Relaxed structures from a DFT study of the reaction Ti* + NbF5(g) → [1 Nb in Ti's place, with 1 F adsorbed]* + TiF4(g) at a top Ti atom (originally bonded to 5 O) on bare anatase TiO2(101)

They can include metastable forms and reference structures, such as a clean host or a free molecule. Learned potentials proposed many of the starting structures, and made any amorphous part.

A slab (FNbO128Ti63), relaxed in r2SCAN+rVV10 with the first 48 atoms held:
193
Lattice="12.7285 0 0 -3.7716 12.1569 0 0 0 32.5" pbc="T T F"
O 11.499 0.903 6
O 6.255 2.423 6
O 1.01 3.942 6
O 8.494 5.462 6
O 3.249 6.982 6
O -1.995 8.501 6
O 5.488 10.021 6
O 0.244 11.54 6
O 8.688 0.63 6.66
O 3.443 2.15 6.66
O 10.927 3.67 6.66
O 5.682 5.189 6.66
O 0.438 6.709 6.66
O 7.922 8.229 6.66
O 2.677 9.748 6.66
O -2.568 11.268 6.66
Ti 2.732 0.33 6.878
Ti 10.216 1.849 6.878
Ti 4.971 3.369 6.878
Ti -0.273 4.889 6.878
Ti 7.211 6.408 6.878
Ti 1.966 7.928 6.878
Ti 9.45 9.448 6.878
Ti 4.205 10.967 6.878
Ti 12.449 0.203 7.408
O 1.151 1.494 7.402
Ti 7.205 1.722 7.408
O 8.635 3.014 7.402
Ti 1.96 3.242 7.408
O 3.39 4.533 7.402
Ti 9.444 4.762 7.408
O -1.854 6.053 7.402
Ti 4.199 6.281 7.408
O 5.63 7.573 7.402
Ti -1.045 7.801 7.408
O 0.385 9.092 7.402
Ti 6.439 9.32 7.408
O 7.869 10.612 7.402
Ti 1.194 10.84 7.408
O 2.624 12.132 7.402
O 10.98 1.286 8.378
O 5.735 2.806 8.378
O 0.491 4.326 8.378
O 7.974 5.845 8.378
O 2.73 7.365 8.378
O -2.515 8.884 8.378
O 4.969 10.404 8.378
O -0.276 11.924 8.378
O 7.549 1.467 9.45
O 2.303 2.99 9.447
O 9.788 4.509 9.448
O 4.54 6.029 9.449
O -0.699 7.549 9.45
O 6.781 9.071 9.449
O -3.707 12.108 9.447
O 1.543 10.583 9.466
Ti 11.385 0.987 10.321
Ti 6.139 2.505 10.322
Ti 0.896 4.027 10.321
Ti 8.378 5.547 10.321
Ti 3.133 7.068 10.321
Ti -2.108 8.588 10.322
Ti 5.371 10.107 10.322
Ti 0.148 11.611 10.316
O 4.701 1.22 10.382
O -0.548 2.747 10.377
O 6.938 4.263 10.379
O 1.693 5.785 10.38
O 9.178 7.304 10.379
O 3.932 8.823 10.385
O -1.306 10.342 10.382
O 6.171 11.862 10.38
O 2.374 0.593 10.923
O 9.857 2.112 10.933
O 4.613 3.63 10.925
O -0.631 5.153 10.933
O 6.852 6.672 10.922
O 1.61 8.191 10.942
O 9.093 9.712 10.925
O 3.849 11.228 10.942
Ti 8.429 0.822 10.989
Ti 3.182 2.333 10.983
Ti 10.669 3.861 10.985
Ti 5.424 5.377 10.983
Ti 0.179 6.9 10.989
Ti 7.666 8.42 10.982
Ti 2.431 9.93 11.038
Ti -2.82 11.463 10.983
O 12.242 0.359 11.841
O 6.996 1.875 11.845
O 1.751 3.395 11.841
O 9.234 4.917 11.843
O 3.992 6.444 11.847
O -1.252 7.956 11.845
O 6.222 9.471 11.847
O 0.988 10.993 11.858
O 3.523 2.088 12.949
O 5.763 5.132 12.944
O 8 8.168 12.944
O -2.485 11.21 12.95
O 8.766 0.563 12.959
O 11.008 3.61 12.952
O 0.526 6.654 12.959
O 2.769 9.68 13.004
Ti 12.58 0.108 13.806
Ti 7.331 1.622 13.813
Ti 2.09 3.146 13.806
Ti 9.574 4.667 13.808
Ti 4.322 6.192 13.803
Ti -0.911 7.711 13.813
Ti 6.561 9.23 13.803
Ti 1.352 10.725 13.801
O 5.907 0.329 13.875
O 0.661 1.855 13.865
O 8.148 3.37 13.865
O 2.896 4.9 13.861
O 10.39 6.413 13.865
O 5.137 7.936 13.902
O -0.098 9.454 13.875
O 7.372 10.976 13.861
O 11.066 1.225 14.414
O 5.821 2.74 14.408
O 0.575 4.262 14.414
O 8.061 5.782 14.406
O -2.426 8.822 14.408
O -0.192 11.862 14.422
Ti 4.373 1.45 14.471
Ti -0.866 2.98 14.474
Ti 6.62 4.493 14.457
Ti 1.372 6.017 14.481
O 2.823 7.296 14.466
Ti 8.864 7.54 14.457
O 5.062 10.336 14.466
Ti -1.623 10.587 14.471
Ti 5.853 12.101 14.482
Ti 3.644 9.036 14.623
O 2.968 2.499 15.342
O 10.453 4.019 15.347
O 5.207 5.526 15.333
O 7.46 8.583 15.334
O -3.042 11.618 15.342
O 8.209 0.978 15.353
O -0.037 7.063 15.353
O 2.187 10.109 15.385
O 4.785 1.18 16.421
O -0.465 2.685 16.421
O 7.017 4.211 16.409
O 1.743 5.694 16.426
O 9.252 7.243 16.409
O -1.243 10.274 16.421
O 6.272 11.841 16.426
O 3.986 8.784 16.539
Ti 5.54 5.286 17.345
Ti 7.787 8.336 17.345
Ti 2.518 9.866 17.346
Ti 8.546 0.744 17.392
O 1.877 0.96 17.378
Ti 3.31 2.246 17.382
O 9.355 2.489 17.388
Ti 10.786 3.774 17.386
O 4.106 4.001 17.38
O -1.139 5.521 17.388
Ti 0.288 6.811 17.392
O 6.319 7.065 17.376
O 1.101 8.558 17.408
O 8.589 10.086 17.38
Ti -2.698 11.367 17.381
O 3.346 11.606 17.408
Ti 5.537 0.611 17.924
Ti 0.293 2.126 17.923
Ti 7.772 3.655 17.919
Ti 2.5 5.135 17.924
Ti 10.006 6.687 17.919
Ti -0.477 9.724 17.924
Ti 7.031 11.284 17.924
O 7.069 1.835 18.144
O 9.303 4.866 18.143
O 4.024 6.366 18.126
O -1.192 7.898 18.144
O 6.307 9.464 18.126
O 1.029 10.962 18.11
O 12.326 0.31 18.156
O 1.822 3.329 18.156
Nb 4.792 8.19 18.34
O 9.501 0.045 18.801
O 4.252 1.558 18.797
O 11.736 3.073 18.795
O 6.479 4.608 18.77
O 1.238 6.106 18.801
O 8.713 7.64 18.77
O -1.763 10.671 18.797
O 3.368 9.239 18.906
F 5.368 7.765 20.067

A slab (FNbO128Ti63), relaxed in r2SCAN+rVV10 with the first 48 atoms held:
193
Lattice="12.7285 0 0 -3.7716 12.1569 0 0 0 32.5" pbc="T T F"
O 11.499 0.903 6
O 6.255 2.423 6
O 1.01 3.942 6
O 8.494 5.462 6
O 3.249 6.982 6
O -1.995 8.501 6
O 5.488 10.021 6
O 0.244 11.54 6
O 8.688 0.63 6.66
O 3.443 2.15 6.66
O 10.927 3.67 6.66
O 5.682 5.189 6.66
O 0.438 6.709 6.66
O 7.922 8.229 6.66
O 2.677 9.748 6.66
O -2.568 11.268 6.66
Ti 2.732 0.33 6.878
Ti 10.216 1.849 6.878
Ti 4.971 3.369 6.878
Ti -0.273 4.889 6.878
Ti 7.211 6.408 6.878
Ti 1.966 7.928 6.878
Ti 9.45 9.448 6.878
Ti 4.205 10.967 6.878
Ti 12.449 0.203 7.408
O 1.151 1.494 7.402
Ti 7.205 1.722 7.408
O 8.635 3.014 7.402
Ti 1.96 3.242 7.408
O 3.39 4.533 7.402
Ti 9.444 4.762 7.408
O -1.854 6.053 7.402
Ti 4.199 6.281 7.408
O 5.63 7.573 7.402
Ti -1.045 7.801 7.408
O 0.385 9.092 7.402
Ti 6.439 9.32 7.408
O 7.869 10.612 7.402
Ti 1.194 10.84 7.408
O 2.624 12.132 7.402
O 10.98 1.286 8.378
O 5.735 2.806 8.378
O 0.491 4.326 8.378
O 7.974 5.845 8.378
O 2.73 7.365 8.378
O -2.515 8.884 8.378
O 4.969 10.404 8.378
O -0.276 11.924 8.378
O 7.548 1.471 9.446
O 9.787 4.51 9.447
O 4.544 6.028 9.448
O -0.705 7.548 9.449
O 6.786 9.068 9.45
O 1.534 10.592 9.444
O 2.305 2.986 9.451
O -3.701 12.103 9.467
Ti 11.416 0.965 10.316
Ti 6.142 2.507 10.321
Ti 0.893 4.022 10.323
Ti 8.382 5.546 10.322
Ti 3.132 7.064 10.322
Ti -2.111 8.588 10.321
Ti 5.379 10.11 10.323
Ti 0.114 11.632 10.317
O 4.698 1.225 10.38
O -0.541 2.739 10.382
O 6.937 4.266 10.378
O 1.694 5.782 10.379
O 9.178 7.304 10.381
O 3.933 8.823 10.377
O -1.312 10.342 10.388
O 6.178 11.86 10.381
O 2.376 0.592 10.942
O 9.857 2.114 10.921
O 4.614 3.632 10.935
O -0.631 5.15 10.923
O 6.853 6.672 10.934
O 1.607 8.191 10.919
O 9.094 9.708 10.943
O 3.849 11.232 10.919
Ti 8.442 0.829 10.98
Ti 3.186 2.344 10.991
Ti 10.667 3.848 10.981
Ti 5.424 5.382 10.984
Ti 0.179 6.895 10.983
Ti 7.661 8.419 10.988
Ti 2.424 9.94 10.961
Ti -2.816 11.445 11.063
O 7 1.878 11.842
O 1.754 3.396 11.847
O 9.235 4.913 11.843
O 3.99 6.433 11.844
O -1.251 7.961 11.848
O 6.234 9.475 11.845
O 0.977 10.993 11.845
O 12.239 0.355 11.86
O 8.771 0.566 12.947
O 11.012 3.608 12.946
O 0.52 6.649 12.945
O 2.754 9.692 12.927
O 3.527 2.083 12.962
O 5.768 5.13 12.956
O 8.01 8.167 12.962
O -2.477 11.203 13
Ti 12.632 0.068 13.818
Ti 7.341 1.624 13.805
Ti 2.087 3.139 13.816
Ti 9.582 4.661 13.806
Ti 4.329 6.181 13.813
Ti -0.92 7.712 13.801
Ti 6.581 9.228 13.818
Ti 1.286 10.765 13.778
O 5.902 0.339 13.865
O 0.671 1.843 13.875
O 8.148 3.373 13.869
O 2.909 4.889 13.87
O 10.382 6.415 13.866
O 5.14 7.934 13.85
O -0.1 9.45 13.908
O 7.392 10.963 13.879
O 11.064 1.221 14.409
O 5.826 2.746 14.415
O 0.58 4.255 14.411
O 8.065 5.776 14.426
O 2.817 7.303 14.405
Ti 3.617 9.064 14.403
O 5.06 10.338 14.412
Ti 4.386 1.47 14.486
Ti -0.868 2.956 14.464
Ti 6.623 4.502 14.473
Ti 1.373 6.01 14.462
Ti 8.858 7.533 14.482
O -2.424 8.811 14.457
O -0.179 11.857 14.466
Ti 5.871 12.107 14.466
Ti -1.598 10.542 14.686
O 8.224 0.974 15.34
O 10.459 4.008 15.339
O -0.036 7.039 15.335
O 2.223 10.101 15.327
O 2.969 2.499 15.359
O 5.22 5.545 15.356
O 7.441 8.565 15.361
O -3.058 11.623 15.394
O 4.811 1.223 16.432
O -0.457 2.67 16.412
O 7.021 4.195 16.434
O 1.789 5.727 16.409
O 9.24 7.221 16.438
O 4.032 8.738 16.379
O 6.268 11.793 16.419
O -1.257 10.286 16.525
Ti 2.398 9.919 17.293
Ti 8.561 0.715 17.379
O 1.899 0.951 17.43
Ti 3.308 2.247 17.396
O 9.369 2.47 17.368
Ti 10.808 3.754 17.375
O 4.118 4.016 17.41
Ti 5.568 5.243 17.393
O -1.13 5.501 17.361
Ti 0.283 6.832 17.352
O 6.359 7.026 17.431
Ti 7.832 8.312 17.401
O 1.086 8.572 17.354
O 8.588 10.055 17.428
Ti -2.645 11.326 17.407
O 3.353 11.61 17.364
Ti 5.563 0.646 17.931
Ti 0.298 2.103 17.914
Ti 7.809 3.628 17.929
Ti 2.497 5.154 17.924
Ti 10.03 6.648 17.931
Ti 7.05 11.272 17.923
Nb 4.733 8.232 17.96
O 12.307 0.308 18.134
O 1.821 3.347 18.129
O -1.209 7.862 18.122
O 1.044 10.998 18.058
O 7.103 1.821 18.173
O 9.326 4.834 18.166
O 4.064 6.384 18.201
O 6.301 9.412 18.198
Ti -0.437 9.656 18.369
O 9.504 0.02 18.794
O 4.268 1.568 18.808
O 11.751 3.062 18.789
O 6.51 4.569 18.805
O 1.231 6.124 18.775
O 8.746 7.605 18.812
O 3.408 9.207 18.797
O -1.829 10.69 18.9
F 0.217 9.27 19.966
